Relaxed surfaces of Mn5Ga2B2 (Cmce)

Miller indices refer to the conventional cell with roughly a = 13.0 Å, b = 5.5 Å, c = 5.5 Å. A slab's termination, or an adsorbate's site, needn't be the most stable one. Unless it was free, the lattice is the bulk crystal's, which may come from another functional.

A (011) slab (24 B, 24 Ga and 60 Mn atoms), relaxed in r2SCAN:
108
Lattice="7.8339 0 0 0 13.4778 0 0 0 25.878" pbc="T T F"
B 3.789 6.739 7.281
Mn 0.089 0 7.743
Mn 4.032 0 7.836
Mn 6.017 1.966 7.753
Mn 6.017 11.512 7.753
Ga 3.752 3.129 7.899
Ga 0.383 3.245 7.936
Mn 5.222 5.339 7.891
Mn 5.222 8.138 7.891
Ga 0.383 10.233 7.936
Ga 3.752 10.349 7.899
Mn 2.381 5.338 7.963
Mn 2.381 8.139 7.963
B 0.773 6.739 8.194
B 6.929 6.739 8.21
Mn 2.014 1.428 8.741
Mn 2.014 12.05 8.741
B 5.969 0 9.025
B 3.804 6.739 9.049
Mn 7.783 5.266 9.467
Mn 7.783 8.212 9.467
Ga 5.856 3.652 9.891
Ga 5.856 9.825 9.891
Mn 4.529 1.446 10.011
Mn 7.351 1.451 9.971
Ga 1.97 3.647 10.035
Mn 1.895 6.739 10.021
Mn 5.822 6.739 9.986
Ga 1.97 9.831 10.035
Mn 4.529 12.031 10.011
Mn 7.351 12.027 9.971
B 1.13 0 10.086
B 2.91 0 10.094
Mn 3.892 5.29 10.597
Mn 3.892 8.187 10.597
B 5.939 0 10.866
B 7.802 6.739 11.055
Mn 2.015 1.476 11.461
Mn 2.015 12.002 11.461
Ga 4.026 3.137 11.941
Ga 4.026 10.341 11.941
Mn 0.081 0 11.961
Mn 3.997 0 11.973
Ga 0.019 3.138 11.961
Mn 1.382 5.301 11.959
Mn 6.392 5.268 11.96
B 2.989 6.739 11.967
B 4.788 6.739 11.978
Mn 1.382 8.177 11.959
Mn 6.392 8.21 11.96
Ga 0.019 10.34 11.961
Mn 5.974 1.442 12.516
Mn 5.974 12.036 12.516
B 7.79 6.739 12.858
B 2.07 0 13.025
Mn 3.886 5.297 13.366
Mn 3.886 8.181 13.366
B 5.072 0 13.904
B 6.871 0 13.915
Mn 0.644 1.438 13.923
Mn 3.468 1.471 13.922
Ga 2.007 3.601 13.921
Ga 5.834 3.602 13.941
Mn 1.945 6.739 13.922
Mn 5.863 6.739 13.909
Ga 2.007 9.876 13.921
Ga 5.834 9.876 13.941
Mn 0.644 12.04 13.923
Mn 3.468 12.006 13.922
Mn 0.011 5.263 14.422
Mn 0.011 8.214 14.422
B 2.058 0 14.827
B 3.921 6.739 15.016
Mn 5.969 1.449 15.286
Mn 5.969 12.029 15.286
Ga 0.056 3.092 15.847
B 0.896 6.739 15.796
B 6.95 6.739 15.788
Ga 0.056 10.386 15.847
Mn 0.131 0 15.861
Mn 4.038 0 15.896
Mn 2.509 5.288 15.911
Mn 5.331 5.292 15.871
Mn 2.509 8.19 15.911
Mn 5.331 8.185 15.871
Ga 4.005 3.086 15.991
Ga 4.005 10.391 15.991
Mn 2.077 1.473 16.416
Mn 2.077 12.005 16.416
B 6.057 0 16.833
B 3.891 6.739 16.857
Mn 0.012 5.311 17.141
Mn 0.012 8.167 17.141
B 1.254 0 17.689
B 2.931 0 17.672
Mn 7.479 1.4 17.919
Ga 1.644 3.494 17.947
Ga 1.644 9.984 17.947
Mn 7.479 12.077 17.919
Mn 4.639 1.399 17.991
Ga 6.108 3.61 17.983
Mn 5.828 6.739 18.046
Ga 6.108 9.868 17.983
Mn 4.639 12.078 17.991
Mn 3.843 4.773 18.129
Mn 1.938 6.739 18.139
Mn 3.843 8.704 18.129
B 6.071 0 18.602

A (210) slab (24 B, 24 Ga and 60 Mn atoms), relaxed in r2SCAN:
108
Lattice="5.5205 0 0 0 17.4707 0 0 0 25.9781" pbc="T T F"
Mn 1.712 6.503 7.141
Mn 1.048 15.239 7.141
B 0.657 8.446 7.199
B 2.103 17.182 7.199
Mn 5.516 0.087 7.305
Mn 2.765 8.822 7.305
Ga 0.099 4.489 7.392
Ga 2.661 13.224 7.392
Mn 1.868 1.9 7.49
Mn 0.892 10.635 7.49
Ga 3.005 4.329 7.691
Mn 4.596 6.952 7.714
Ga 5.275 13.064 7.691
Mn 3.684 15.688 7.714
B 3.401 0.403 8.064
Mn 4.579 2.302 8.131
B 4.88 9.138 8.064
Mn 3.702 11.038 8.131
B 0.683 1.377 9.33
Mn 1.016 8.231 9.319
B 2.077 10.113 9.33
Mn 1.744 16.966 9.319
Mn 1.091 3.498 9.624
Ga 2.814 6.264 9.612
Mn 1.669 12.233 9.624
Ga 5.467 14.999 9.612
Mn 4.587 0.004 9.844
Mn 2.802 1.702 9.83
Mn 3.694 8.74 9.844
Mn 5.479 10.437 9.83
Ga 0.068 5.893 9.913
Ga 2.692 14.628 9.913
B 4.917 2.144 10.295
Mn 3.805 3.983 10.256
B 3.364 10.879 10.295
Mn 4.475 12.719 10.256
Mn 1.03 1.259 11.493
B 2.187 3.088 11.454
Mn 1.731 9.994 11.493
B 0.573 11.823 11.454
Ga 5.489 8.101 11.736
Ga 2.791 16.836 11.736
Mn 1.827 5.242 11.75
Mn 0.934 13.977 11.75
Mn 0.057 3.527 11.933
Mn 2.704 12.262 11.933
Ga 2.785 7.71 12.028
Ga 5.496 16.446 12.028
Mn 3.818 1.774 12.119
Mn 4.463 10.51 12.119
B 3.462 3.927 12.419
Mn 4.575 5.795 12.36
B 4.819 12.662 12.419
Mn 3.706 14.53 12.36
Mn 1.815 3.046 13.618
B 0.701 4.914 13.559
Mn 0.946 11.782 13.618
B 2.059 13.65 13.559
Ga 0.024 1.131 13.95
Mn 1.057 7.067 13.859
Ga 2.736 9.867 13.95
Mn 1.703 15.803 13.859
Mn 2.817 5.315 14.045
Mn 5.464 14.05 14.045
Ga 2.729 0.741 14.242
Mn 4.587 3.6 14.228
Ga 0.031 9.476 14.242
Mn 3.694 12.335 14.228
B 4.948 5.754 14.524
Mn 3.79 7.583 14.485
B 3.333 14.489 14.524
Mn 4.491 16.318 14.485
Mn 1.045 4.858 15.722
B 2.157 6.698 15.683
Mn 1.715 13.594 15.722
B 0.603 15.433 15.683
Mn 0.933 0.102 16.134
Ga 2.829 2.949 16.065
Mn 0.042 7.14 16.148
Mn 1.827 8.837 16.134
Ga 5.452 11.684 16.065
Mn 2.718 15.875 16.148
Ga 0.053 2.578 16.365
Mn 3.851 5.344 16.353
Ga 2.707 11.313 16.365
Mn 4.43 14.079 16.353
B 3.444 7.464 16.648
B 4.837 16.199 16.648
Mn 3.776 0.611 16.659
Mn 4.505 9.346 16.659
Mn 1.819 6.539 17.846
Mn 0.942 15.275 17.846
B 0.641 8.439 17.914
B 2.12 17.174 17.914
Mn 1.836 1.889 18.264
Ga 0.245 4.513 18.286
Mn 0.924 10.625 18.264
Ga 2.515 13.248 18.286
Mn 4.629 6.942 18.488
Mn 3.652 15.677 18.488
Ga 2.86 4.353 18.586
Ga 5.421 13.088 18.586
Mn 0.004 0.019 18.673
Mn 2.756 8.755 18.673
B 3.417 0.395 18.779
Mn 4.472 2.338 18.837
B 4.863 9.131 18.779
Mn 3.808 11.074 18.837

A (201) slab (24 B, 24 Ga and 60 Mn atoms), relaxed in r2SCAN:
108
Lattice="5.5582 0 0 0 17.4228 0 0 0 25.9507" pbc="T T F"
Mn 4.345 2.285 7.134
Mn 1.566 10.997 7.134
B 3.405 0.339 7.172
B 0.626 9.05 7.172
Ga 2.596 4.231 7.343
Mn 2.78 8.648 7.346
Ga 5.375 12.942 7.343
Mn 0 17.359 7.346
Mn 0.99 6.829 7.459
Mn 3.769 15.541 7.459
Mn 1.771 1.726 7.706
Ga 5.53 4.482 7.734
Mn 4.55 10.437 7.706
Ga 2.75 13.193 7.734
B 4.941 8.241 7.98
B 2.162 16.952 7.98
Mn 3.779 6.385 8.141
Mn 0.999 15.096 8.141
Mn 3.794 0.479 9.301
B 2.158 7.341 9.29
Mn 1.015 9.19 9.301
B 4.937 16.052 9.29
Ga 0.036 2.466 9.558
Mn 1.808 5.2 9.641
Ga 2.815 11.178 9.558
Mn 4.588 13.911 9.641
Mn 0.018 6.975 9.782
Mn 3.776 8.705 9.835
Mn 2.797 15.686 9.782
Mn 0.997 17.416 9.835
Ga 2.82 2.814 9.881
Ga 0.041 11.526 9.881
Mn 4.608 4.739 10.25
B 3.431 6.556 10.29
Mn 1.829 13.45 10.25
B 0.652 15.267 10.29
B 0.657 5.631 11.424
B 3.436 14.343 11.424
Mn 1.82 7.451 11.465
Mn 4.599 16.162 11.465
Ga 2.807 0.681 11.722
Ga 0.028 9.393 11.722
Mn 1.008 3.459 11.758
Mn 3.787 12.171 11.758
Mn 2.799 5.218 11.919
Mn 0.02 13.93 11.919
Ga 0.025 1.036 12.032
Ga 2.804 9.747 12.032
Mn 4.598 6.982 12.068
Mn 1.819 15.693 12.068
Mn 3.787 2.981 12.347
Mn 1.008 11.693 12.347
B 4.947 4.813 12.415
B 2.168 13.525 12.415
B 2.168 3.864 13.536
B 4.947 12.575 13.536
Mn 1.008 5.695 13.604
Mn 3.787 14.407 13.604
Mn 1.819 1.695 13.883
Ga 2.804 7.641 13.918
Mn 4.598 10.406 13.883
Ga 0.025 16.352 13.918
Mn 0.02 3.459 14.031
Mn 2.799 12.17 14.031
Mn 3.787 5.218 14.193
Ga 0.028 7.995 14.229
Mn 1.008 13.929 14.193
Ga 2.807 16.707 14.229
Mn 4.599 1.226 14.486
B 3.436 3.046 14.526
Mn 1.82 9.937 14.486
B 0.657 11.757 14.526
B 0.652 2.121 15.661
Mn 1.829 3.938 15.7
B 3.431 10.832 15.661
Mn 4.608 12.649 15.7
Ga 0.041 5.862 16.069
Mn 3.776 8.684 16.116
Ga 2.82 14.574 16.069
Mn 0.997 17.395 16.116
Mn 2.797 1.702 16.168
Mn 0.018 10.414 16.168
Mn 4.588 3.477 16.309
Mn 1.808 12.188 16.309
Ga 2.815 6.21 16.393
Ga 0.036 14.922 16.393
Mn 1.015 8.198 16.65
Mn 3.794 16.909 16.65
B 4.937 1.336 16.66
B 2.158 10.047 16.66
Mn 0.999 2.292 17.81
Mn 3.779 11.003 17.81
B 2.162 0.436 17.971
B 4.941 9.147 17.971
Ga 2.75 4.195 18.217
Mn 4.55 6.951 18.245
Ga 5.53 12.906 18.217
Mn 1.771 15.662 18.245
Mn 3.769 1.847 18.492
Mn 0.99 10.559 18.492
Mn 0 0.029 18.605
Ga 5.375 4.446 18.608
Mn 2.78 8.741 18.605
Ga 2.596 13.157 18.608
Mn 1.566 6.392 18.817
B 0.626 8.338 18.779
Mn 4.345 15.103 18.817
B 3.405 17.049 18.779

A (311) slab (32 B, 32 Ga and 80 Mn atoms), relaxed in r2SCAN:
144
Lattice="7.8339 0 0 3.8369 17.8809 0 0 0 26.0894" pbc="T T F"
Mn 0.113 0.116 6.972
Mn 7.795 17.839 7.003
Mn 6.404 6.573 7.732
Mn 9.258 6.656 7.71
Mn 7.773 10.298 7.701
Mn 8.369 15.397 7.705
Mn 11.139 15.442 7.715
B 9.783 17.143 7.836
Ga 5.932 4.042 7.894
Ga 1.897 4.161 7.92
Mn 5.958 1.473 8.001
B 7.809 8.155 8.001
Ga 3.847 12.924 7.972
Ga 7.853 12.9 7.952
Mn 3.955 9.637 8.429
Mn 1.988 0.677 8.575
B 4.94 16.542 8.619
B 6.678 16.545 8.578
Ga 3.798 2.587 8.698
Mn 3.907 5.594 8.74
Mn 5.824 14.516 8.687
B 3.073 7.628 8.771
B 4.758 7.603 8.779
Ga 5.807 11.446 8.95
Ga 8.052 2.476 9.019
Ga 9.856 11.358 9.002
B 9.748 16.019 9.296
B 7.828 7.098 9.401
Mn 9.264 8.8 9.406
Mn 6.38 8.767 9.459
Mn 11.179 17.695 9.527
Mn 7.848 4.951 9.571
Mn 9.752 13.865 9.573
Mn 8.295 17.688 9.55
Mn 3.879 15.318 10.121
Mn 7.777 15.32 10.106
Mn 1.971 6.424 10.166
Mn 5.858 6.396 10.16
Mn 2.514 3.989 10.609
Mn 5.309 3.976 10.573
Mn 4.43 12.928 10.645
Mn 7.225 12.949 10.623
Mn 5.825 16.758 10.64
Mn 3.909 7.827 10.745
Ga 5.872 1.451 10.937
B 3.926 5.691 10.937
Ga 7.79 10.398 10.871
B 5.821 14.627 10.907
Ga 2.026 1.458 10.995
Ga 3.909 10.4 10.954
Mn 7.841 7.087 11.512
Mn 9.754 16.055 11.458
Mn 7.831 3.056 11.638
B 6.921 5.079 11.573
B 8.746 5.084 11.584
Mn 9.732 12.008 11.629
B 8.834 14.049 11.567
B 10.659 14.035 11.569
Ga 1.929 8.717 12.099
Ga 5.908 8.743 12.099
Ga 3.873 17.682 12.097
Ga 7.789 17.685 12.141
B 3.934 4.468 12.271
B 5.841 13.43 12.278
Mn 3.956 2.324 12.533
Mn 5.869 11.278 12.513
Mn 4.429 15.116 12.545
Mn 7.236 15.143 12.533
Mn 2.519 6.153 12.577
Mn 5.34 6.183 12.577
Mn 1.98 3.779 13.038
Mn 5.892 3.774 13.035
Mn 3.881 12.741 13.053
Mn 7.804 12.746 13.056
Mn 1.432 1.404 13.546
Mn 8.355 10.337 13.514
Mn 3.342 10.368 13.514
Mn 6.46 1.377 13.558
Mn 7.827 5.243 13.578
Mn 9.74 14.196 13.558
B 7.854 3.091 13.813
B 9.761 12.053 13.82
Ga 3.933 7.804 13.992
Ga 7.787 7.777 13.992
Ga 5.825 16.719 13.994
Ga 9.744 16.716 13.95
B 3.037 2.485 14.521
B 4.862 2.471 14.524
Mn 3.963 4.512 14.462
B 4.95 11.437 14.507
B 6.774 11.441 14.518
Mn 5.864 13.464 14.453
Mn 3.942 0.465 14.633
Mn 5.854 9.433 14.58
Ga 1.952 6.121 15.137
Ga 3.836 15.063 15.096
B 7.874 1.893 15.184
Ga 5.905 6.122 15.221
B 9.77 10.829 15.154
Ga 7.824 15.069 15.154
Mn 1.952 8.694 15.346
Mn 1.432 3.592 15.446
Mn 6.471 3.571 15.468
Mn 3.348 12.531 15.482
Mn 8.386 12.544 15.518
Mn 3.874 17.643 15.452
Mn 3.89 10.097 15.925
Mn 7.838 10.124 15.931
Mn 1.983 1.202 15.97
Mn 5.918 1.201 15.985
Mn 3.944 2.656 16.518
Mn 5.847 11.57 16.52
Mn 9.238 16.713 16.54
Mn 7.315 7.754 16.632
Mn 6.353 16.707 16.563
Mn 4.431 7.721 16.685
B 5.868 9.423 16.69
B 3.948 0.501 16.795
Ga 7.888 5.074 17.141
Ga 3.839 5.163 17.089
Ga 5.644 14.044 17.071
B 2.789 8.892 17.32
B 8.937 8.918 17.312
Mn 7.872 2.005 17.404
Mn 9.788 10.927 17.351
Ga 9.898 13.935 17.393
Mn 3.875 15.843 17.517
B 4.759 17.86 17.473
B 10.855 17.856 17.514
Mn 1.906 6.883 17.663
Ga 2.014 3.597 18.119
Ga 5.842 3.621 18.139
B 5.886 8.365 18.09
Mn 7.737 15.048 18.089
Ga 3.965 12.359 18.171
Ga 7.763 12.479 18.197
B 7.75 17.26 18.255
Mn 2.556 1.08 18.376
Mn 5.327 1.123 18.386
Mn 5.922 6.223 18.389
Mn 4.438 9.864 18.382
Mn 7.291 9.948 18.359
Mn 5.749 16.407 19.12
Mn 9.737 16.562 19.087

A (211) slab (32 B, 32 Ga and 80 Mn atoms), relaxed in r2SCAN:
144
Lattice="7.8339 0 0 -0.0534 15.589 0 0 0 27.6936" pbc="T T F"
Mn 2.557 4.613 7.235
Mn 5.361 4.718 7.185
B 3.928 6.211 7.242
Mn 0.087 7.678 7.459
Ga 6.14 9.535 7.731
Mn 5.764 12.047 7.682
Mn 0.092 13.724 7.702
Mn 3.835 13.853 7.695
Ga 2.064 2.176 7.884
Ga 5.781 2.324 7.862
Ga 1.944 9.465 7.934
B 0.898 5.761 8.089
B 7.036 5.777 8.074
Mn 0.023 3.795 8.423
Mn 5.378 7.083 8.449
Mn 2.547 7.029 8.513
Mn 1.953 15.362 8.702
Ga 7.663 0.936 8.826
B 3.958 5.366 8.816
Mn 0.54 11.392 8.843
B 1.957 13.135 8.822
Mn 3.321 11.463 8.85
Mn 5.871 14.563 9.141
Ga 4.203 0.832 9.319
Mn 3.958 3.342 9.39
Ga 3.951 8.981 9.572
B 6.748 12.632 9.609
Mn 1.979 4.853 9.67
Mn 5.924 4.873 9.662
B 4.979 12.636 9.662
Ga -0.012 8.969 9.79
Mn 0.024 6.368 9.987
Mn 5.852 10.678 10.092
Mn 3.369 13.909 10.333
B 1.929 12.199 10.37
Mn 0.504 13.896 10.356
Mn 1.425 2.537 10.53
Mn 6.453 2.584 10.58
B 0.041 4.3 10.566
Mn 3.964 5.816 10.869
Mn 1.982 10.121 11.045
Ga 5.877 7.54 11.136
Ga 2.053 7.555 11.126
B 3.032 3.84 11.314
B 4.857 3.85 11.329
Mn -0.012 11.645 11.289
Mn 3.917 11.662 11.303
Ga 5.977 0.165 11.415
Ga 1.977 0.163 11.46
Mn 5.868 13.172 11.576
Mn 3.949 1.87 11.78
B 0.051 3.365 12.109
Mn 1.45 5.109 12.064
Mn 6.471 5.08 12.077
Mn 4.479 9.389 12.25
B 5.867 11.118 12.221
Mn 7.268 9.431 12.271
Mn 1.969 12.627 12.49
Mn 0.058 1.326 12.808
Ga 3.928 14.376 12.848
Ga -0.009 14.367 12.891
Mn 2.005 2.853 13.004
Mn 5.928 2.861 13.02
B 1.048 10.67 12.975
B 2.872 10.669 12.967
Ga 0.023 7.001 13.071
Ga 3.938 6.979 13.134
Mn 3.943 4.404 13.253
Mn 1.958 8.719 13.458
Mn 4.472 11.921 13.731
Mn 7.284 11.935 13.697
B 5.883 10.213 13.787
B 3.976 2.342 13.909
Mn 2.575 0.621 13.999
Mn 5.387 0.634 13.965
Mn 0.067 3.836 14.238
Mn 5.916 8.151 14.444
Ga 2.002 5.553 14.626
Ga 5.921 5.576 14.562
B 0.977 1.885 14.721
B 6.987 1.886 14.729
Mn 0.02 9.702 14.693
Mn 3.931 9.694 14.676
Ga 1.98 13.777 14.805
Ga 5.878 13.769 14.847
Mn 1.966 11.229 14.888
Mn 0.002 15.517 15.206
Mn 2.59 3.124 15.425
Mn 5.38 3.166 15.447
B 3.991 1.437 15.476
Mn 0.575 7.446 15.632
Mn 3.388 7.475 15.619
B 1.974 9.19 15.587
Mn 5.909 10.686 15.917
Mn 3.937 14.972 16.12
Ga 0.048 12.392 16.235
Ga 3.882 12.39 16.281
Mn 2.037 0.91 16.407
Mn 5.942 0.893 16.393
B 5.002 8.705 16.367
B 6.827 8.715 16.383
Ga 3.982 5.014 16.56
Ga 7.806 4.999 16.57
Mn 0.043 2.433 16.652
Mn 5.895 6.739 16.827
B 1.984 8.255 17.131
Mn 3.406 9.972 17.117
Mn 0.6 10.018 17.166
B 0.096 0.355 17.327
Mn 1.467 14.248 17.341
Mn 6.436 14.235 17.363
Mn 4.007 1.876 17.604
Mn 2 6.186 17.709
Ga 2.036 3.585 17.906
Mn 0.046 7.702 18.027
Mn 3.935 7.681 18.034
B 4.826 15.507 18.034
Ga 5.908 3.573 18.124
B 3.057 15.511 18.087
Mn 5.901 9.213 18.306
Ga 5.654 11.722 18.378
Mn 3.933 13.581 18.555
Mn 6.537 1.091 18.845
Mn 1.484 1.162 18.853
B 5.9 7.189 18.88
Ga 2.196 11.617 18.873
B 0.014 15.008 18.874
Mn 0.018 12.779 18.99
Mn 4.481 5.471 19.247
Mn 7.312 5.526 19.183
Mn 2.002 8.759 19.273
B 1.127 6.793 19.607
B 2.823 6.777 19.622
Ga 0.08 3.089 19.763
Ga 4.078 10.23 19.837
Ga 7.794 10.377 19.812
Mn 4.094 0.507 20.014
Ga 3.72 3.019 19.965
Mn 5.971 14.289 20.001
Mn 1.879 14.419 19.994
Mn 1.938 4.876 20.237
B 5.931 6.343 20.454
Mn 4.498 7.835 20.511
Mn 7.302 7.94 20.461

A (401) slab (32 B, 32 Ga and 80 Mn atoms), relaxed in r2SCAN:
144
Lattice="5.5582 0 0 0 25.8701 0 0 0 26.8111" pbc="T T F"
Ga 2.819 0.641 7.234
Ga 0.04 13.576 7.234
Mn 3.714 3.073 7.641
Mn 0.935 16.008 7.641
Mn 1.011 2.389 8.083
Mn 5.533 4.814 8.132
B 3.351 5.256 8.096
Mn 3.79 15.324 8.083
Mn 2.754 17.75 8.132
B 0.571 18.191 8.096
B 2.125 4.214 8.632
Ga 2.884 11.469 8.573
B 4.904 17.149 8.632
Ga 0.105 24.404 8.573
Mn 4.304 7.113 8.687
Mn 1.525 20.048 8.687
Mn 4.568 0.78 9.098
Mn 1.757 6.41 9.051
Mn 1.789 13.715 9.098
Mn 4.536 19.345 9.051
Ga 2.565 8.98 9.29
Ga 5.344 21.915 9.29
Mn 1.81 0.127 9.533
B 4.905 2.887 9.504
Mn 4.589 13.062 9.533
B 2.125 15.822 9.504
Mn 2.791 2.402 9.88
Mn 0.012 15.337 9.88
Ga 0.009 8.939 9.972
Ga 2.788 21.874 9.972
Mn 3.776 4.645 10.127
Mn 0.997 17.58 10.127
B 0.645 1.836 10.176
B 3.424 14.771 10.176
Mn 0.961 3.995 10.478
Mn 1.009 11.295 10.469
Mn 3.74 16.93 10.478
Mn 3.789 24.23 10.469
B 3.449 0.552 10.934
Mn 3.804 10.661 10.926
B 0.67 13.487 10.934
Mn 1.025 23.596 10.926
Ga 0.037 6.416 11.001
Ga 2.816 19.351 11.001
Mn 2.795 12.929 11.257
Mn 0.016 25.864 11.257
Ga 2.839 6.655 11.438
Ga 0.06 19.59 11.438
Mn 4.592 2.27 11.599
B 4.936 12.382 11.579
Mn 1.812 15.205 11.599
B 2.157 25.317 11.579
Mn 1.826 8.981 11.94
Mn 4.605 21.916 11.94
Mn 1.796 1.601 11.996
Mn 4.575 14.536 11.996
B 2.167 11.134 12.348
B 4.946 24.069 12.348
Ga 2.764 4.008 12.442
Mn 4.612 8.329 12.391
Ga 5.543 16.943 12.442
Mn 1.833 21.264 12.391
Mn 0.035 10.581 12.695
Mn 2.814 23.516 12.695
Ga 0.004 4.258 12.868
Ga 2.783 17.193 12.868
B 3.466 10.035 13.02
Mn 1.004 12.838 13.006
B 0.687 22.97 13.02
Mn 3.784 25.773 13.006
Mn 1.018 6.617 13.395
Mn 3.797 12.185 13.416
Mn 3.797 19.552 13.395
Mn 1.018 25.12 13.416
Mn 3.784 5.964 13.805
B 0.687 8.767 13.791
Mn 1.004 18.899 13.805
B 3.466 21.702 13.791
Ga 0.004 1.609 13.943
Ga 2.783 14.544 13.943
Mn 2.814 8.221 14.116
Mn 0.035 21.156 14.116
Ga 2.764 1.859 14.369
Mn 1.833 10.473 14.42
Ga 5.543 14.794 14.369
Mn 4.612 23.408 14.42
B 4.946 7.668 14.463
B 2.167 20.603 14.463
Mn 1.796 4.266 14.815
Mn 4.575 17.201 14.815
Mn 4.605 9.821 14.871
Mn 1.826 22.756 14.871
Mn 4.592 3.597 15.212
B 2.157 6.42 15.232
Mn 1.812 16.532 15.212
B 4.936 19.355 15.232
Ga 0.06 12.147 15.373
Ga 2.839 25.082 15.373
Mn 0.016 5.873 15.554
Mn 2.795 18.808 15.554
Ga 2.816 12.386 15.81
Ga 0.037 25.321 15.81
B 3.449 5.315 15.877
Mn 1.025 8.141 15.885
B 0.67 18.25 15.877
Mn 3.804 21.076 15.885
Mn 0.961 1.872 16.334
Mn 3.789 7.507 16.342
Mn 3.74 14.807 16.334
Mn 1.009 20.442 16.342
B 0.645 4.031 16.635
B 3.424 16.966 16.635
Mn 3.776 1.222 16.684
Mn 0.997 14.157 16.684
Ga 2.788 9.863 16.839
Ga 0.009 22.798 16.839
Mn 2.791 3.465 16.931
Mn 0.012 16.4 16.931
B 4.905 2.98 17.307
Mn 1.81 5.74 17.278
B 2.125 15.915 17.307
Mn 4.589 18.675 17.278
Ga 5.344 9.822 17.521
Ga 2.565 22.757 17.521
Mn 4.568 5.087 17.713
Mn 1.789 18.022 17.713
Mn 4.536 12.392 17.76
Mn 1.757 25.327 17.76
Mn 1.525 11.689 18.124
Mn 4.304 24.624 18.124
B 2.125 1.653 18.179
Ga 0.105 7.333 18.238
B 4.904 14.588 18.179
Ga 2.884 20.268 18.238
B 3.351 0.611 18.716
Mn 5.533 1.052 18.679
Mn 1.011 3.477 18.729
B 0.571 13.546 18.716
Mn 2.754 13.987 18.679
Mn 3.79 16.413 18.729
Mn 3.714 2.794 19.17
Mn 0.935 15.729 19.17
Ga 2.819 5.226 19.578
Ga 0.04 18.161 19.578

A (301) slab (24 B, 24 Ga and 60 Mn atoms), relaxed in r2SCAN:
108
Lattice="5.5582 0 0 0 21.3526 0 0 0 24.3601" pbc="T T F"
Ga 5.406 8.798 7.129
Ga 0.152 19.474 7.129
Mn 4.671 0.459 7.271
Mn 0.888 11.135 7.271
B 5.051 2.657 7.477
B 0.507 13.334 7.477
Mn 2.864 2.233 7.573
Mn 2.694 12.909 7.573
Mn 3.68 10.509 7.823
Mn 1.879 21.185 7.823
Mn 4.076 4.562 7.855
Mn 1.482 15.238 7.855
B 0.719 1.681 8.134
B 4.839 12.357 8.134
Ga 0.23 6.481 8.186
Ga 5.328 17.157 8.186
Mn 1.075 3.918 8.306
Mn 4.483 14.595 8.306
Ga 2.741 6.508 8.871
Ga 2.817 17.184 8.871
Mn 1.713 8.916 9.015
Mn 3.845 19.592 9.015
B 3.519 0.429 9.158
B 2.039 11.105 9.158
Mn 4.631 2.278 9.574
Mn 4.48 8.369 9.559
Mn 5.493 10.669 9.56
Mn 0.928 12.955 9.574
Mn 1.078 19.045 9.559
Mn 0.065 21.345 9.56
Mn 1.88 1.664 9.997
B 3.345 10.161 9.954
Mn 3.679 12.34 9.997
B 2.213 20.837 9.954
Ga 2.786 4.122 10.247
Ga 2.772 14.798 10.247
Ga 5.475 4.49 10.608
Ga 0.083 15.166 10.608
Mn 0.92 6.855 10.805
Mn 4.638 17.531 10.805
B 0.571 9.046 10.895
B 4.987 19.722 10.895
Mn 3.828 0.15 11.309
Mn 3.685 6.26 11.33
Mn 2.703 8.539 11.315
Mn 1.731 10.827 11.309
Mn 1.873 16.937 11.33
Mn 2.855 19.215 11.315
B 4.833 8.048 11.707
B 0.726 18.725 11.707
Mn 4.498 10.251 11.805
Mn 1.06 20.927 11.805
Ga 0.051 2.024 11.967
Ga 5.507 12.7 11.967
Ga 2.728 2.229 12.395
Ga 2.83 12.905 12.395
Mn 1.719 4.678 12.557
Mn 3.839 15.355 12.557
B 2.054 6.881 12.655
B 3.505 17.557 12.655
Mn 5.482 6.39 13.047
Mn 0.906 8.668 13.033
Mn 0.076 17.066 13.047
Mn 4.652 19.345 13.033
Mn 4.51 4.103 13.053
Mn 1.049 14.779 13.053
B 3.35 5.883 13.468
B 2.208 16.56 13.468
Mn 3.7 8.074 13.558
Mn 1.859 18.75 13.558
Ga 2.696 10.439 13.754
Ga 2.862 21.115 13.754
Ga 5.551 0.131 14.116
Ga 0.007 10.807 14.116
Mn 0.9 2.589 14.366
B 0.566 4.768 14.408
Mn 4.658 13.265 14.366
B 4.992 15.445 14.408
Mn 3.707 1.974 14.788
Mn 2.714 4.26 14.803
Mn 1.701 6.56 14.804
Mn 1.851 12.651 14.788
Mn 2.844 14.936 14.803
Mn 3.857 17.236 14.804
B 4.818 3.824 15.205
B 0.74 14.5 15.205
Mn 4.493 6.013 15.347
Mn 1.065 16.69 15.347
Ga 5.52 8.421 15.492
Ga 0.038 19.098 15.492
Mn 1.704 0.334 16.057
Mn 3.854 11.01 16.057
B 2.06 2.572 16.228
Ga 3.008 8.449 16.176
B 3.498 13.248 16.228
Ga 2.55 19.125 16.176
Mn 0.901 4.42 16.539
Mn 1.297 10.368 16.508
Mn 4.658 15.097 16.539
Mn 4.261 21.044 16.508
Mn 5.474 2.02 16.79
Mn 0.084 12.697 16.79
B 3.287 1.596 16.885
B 2.272 12.272 16.885
Mn 3.667 3.794 17.092
Mn 1.891 14.47 17.092
Ga 2.628 6.131 17.233
Ga 2.93 16.807 17.233
